Relaxed structures: Fm-3m Cu(111) on Pnma GeS(100)

6 cells of Cu(111) on 2 of GeS(100), with [1-21] along [001]; the film is strained by +0.9% and −4.9% in the plane and +1.5% along its normal. The learned potential PET-MAD placed the film on the substrate, for up to three pairs of terminations. DFT then relaxed up to 6 Å on each side of the interface, with the rest of the substrate held and the rest of the film rigid, and the same atoms of each slab alone.

The strained slab of Fm-3m Cu(111) alone (Cu36), relaxed in r2SCAN+rVV10:
36
Lattice="0 4.4093 0 -7.2042 0 0 0 0 24" pbc="T T F"
Cu -6.46 2.127 6.837
Cu -4.058 2.127 6.837
Cu -1.657 2.126 6.838
Cu -5.259 4.332 6.836
Cu -2.857 4.331 6.838
Cu -0.456 4.331 6.838
Cu -6.459 0.715 8.89
Cu -4.058 0.715 8.89
Cu -1.657 0.714 8.891
Cu -5.259 2.92 8.89
Cu -2.857 2.919 8.891
Cu -0.456 2.919 8.891
Cu -5.259 1.505 10.966
Cu -2.857 1.504 10.967
Cu -0.456 1.504 10.967
Cu -6.46 3.709 10.967
Cu -4.058 3.709 10.967
Cu -1.657 3.709 10.967
Cu -5.259 0.105 13.032
Cu -2.858 0.105 13.032
Cu -0.456 0.105 13.032
Cu -6.46 2.309 13.032
Cu -4.058 2.309 13.032
Cu -1.657 2.309 13.032
Cu -6.463 0.892 15.084
Cu -4.062 0.892 15.084
Cu -1.661 0.892 15.084
Cu -5.263 3.096 15.084
Cu -2.861 3.096 15.084
Cu -0.46 3.096 15.084
Cu -5.262 1.671 17.138
Cu -2.86 1.671 17.138
Cu -0.459 1.671 17.138
Cu -6.463 3.875 17.138
Cu -4.061 3.875 17.138
Cu -1.66 3.875 17.138
